Relaxed structures: Ag2CrO2

Films of Ag2CrO2 with (10-10) faces were cut to different thicknesses. Each has the bulk's composition, and bare surfaces. The in-plane lattice was held at the bulk's, and all atoms relaxed.

The (10-10) surface of Ag2CrO2 (P-3m1), 5.0 Å film, spin-polarized, relaxed in r2SCAN:
10
Lattice="2.9415 0 0 0 8.6928 0 0 0 17.1982" pbc="T T F"
O 0 1.003 6.511
Ag 0 3.195 6.671
Cr 1.471 0.218 7.363
Ag 0 5.467 8.078
O 0 7.733 8.099
O 1.471 0.96 9.099
Ag 1.471 3.226 9.12
Cr 0 8.475 9.836
Ag 1.471 5.498 10.527
O 1.471 7.69 10.687

The (10-10) surface of Ag2CrO2 (P-3m1), 5.0 Å film, spin-polarized, relaxed in PBEsol:
10
Lattice="2.9086 0 0 0 8.6669 0 0 0 17.1982" pbc="T T F"
O 0 0.97 6.515
Ag 0 3.186 6.689
Cr 1.454 0.235 7.374
Ag 0 5.441 8.084
O 0 7.709 8.1
O 1.454 0.958 9.098
Ag 1.454 3.226 9.114
Cr 0 8.432 9.824
Ag 1.454 5.481 10.51
O 1.454 7.697 10.684

The (10-10) surface of Ag2CrO2 (P-3m1), 7.6 Å film, spin-polarized, relaxed in r2SCAN:
15
Lattice="2.9415 0 0 0 8.6928 0 0 0 19.7171" pbc="T T F"
O 0 1.01 6.478
Ag 0 3.208 6.658
Cr 1.471 0.2 7.327
Ag 0 5.54 8.103
O 0 7.759 8.088
O 1.471 1.02 9.028
Ag 1.471 3.267 9.052
Cr 0 0 9.859
Ag 1.471 5.425 10.665
O 1.471 7.673 10.689
O 0 0.934 11.629
Ag 0 3.153 11.614
Cr 1.471 8.493 12.39
Ag 0 5.485 13.059
O 0 7.682 13.239

The (10-10) surface of Ag2CrO2 (P-3m1), 7.6 Å film, spin-polarized, relaxed in PBEsol:
15
Lattice="2.9086 0 0 0 8.6669 0 0 0 19.7171" pbc="T T F"
O 0 0.975 6.502
Ag 0 3.22 6.675
Cr 1.454 0.213 7.35
Ag 0 5.512 8.136
O 0 7.739 8.111
O 1.454 1.015 9.043
Ag 1.454 3.266 9.047
Cr 0 0 9.859
Ag 1.454 5.401 10.67
O 1.454 7.652 10.674
O 0 0.928 11.606
Ag 0 3.155 11.582
Cr 1.454 8.454 12.368
Ag 0 5.446 13.042
O 0 7.692 13.215

The (10-10) surface of Ag2CrO2 (P-3m1), 10.1 Å film, spin-polarized, relaxed in r2SCAN:
20
Lattice="2.9415 0 0 0 8.6928 0 0 0 22.236" pbc="T T F"
O 0 1.01 6.455
Ag 0 3.201 6.694
Cr 1.471 0.208 7.308
O 0 7.756 8.049
Ag 0 5.551 8.081
O 1.471 1.028 8.991
Ag 1.471 3.306 9.065
Cr 0 8.681 9.831
Ag 1.471 5.504 10.695
O 1.471 7.709 10.688
O 0 0.984 11.548
Ag 0 3.189 11.541
Cr 1.471 0.011 12.405
Ag 0 5.387 13.171
O 0 7.664 13.245
O 1.471 0.937 14.187
Ag 1.471 3.142 14.155
Cr 0 8.485 14.928
Ag 1.471 5.492 15.542
O 1.471 7.683 15.781

The (10-10) surface of Ag2CrO2 (P-3m1), 10.1 Å film, spin-polarized, relaxed in PBEsol:
20
Lattice="2.9086 0 0 0 8.6669 0 0 0 22.236" pbc="T T F"
O 0 0.969 6.501
Ag 0 3.224 6.685
Cr 1.454 0.216 7.346
Ag 0 5.513 8.142
O 0 7.723 8.087
O 1.454 1.016 9.019
Ag 1.454 3.296 9.061
Cr 0 8.636 9.834
Ag 1.454 5.473 10.709
O 1.454 7.695 10.698
O 0 0.972 11.538
Ag 0 3.194 11.527
Cr 1.454 0.031 12.402
Ag 0 5.371 13.175
O 0 7.651 13.217
O 1.454 0.944 14.149
Ag 1.454 3.154 14.094
Cr 0 8.45 14.89
Ag 1.454 5.443 15.551
O 1.454 7.698 15.735
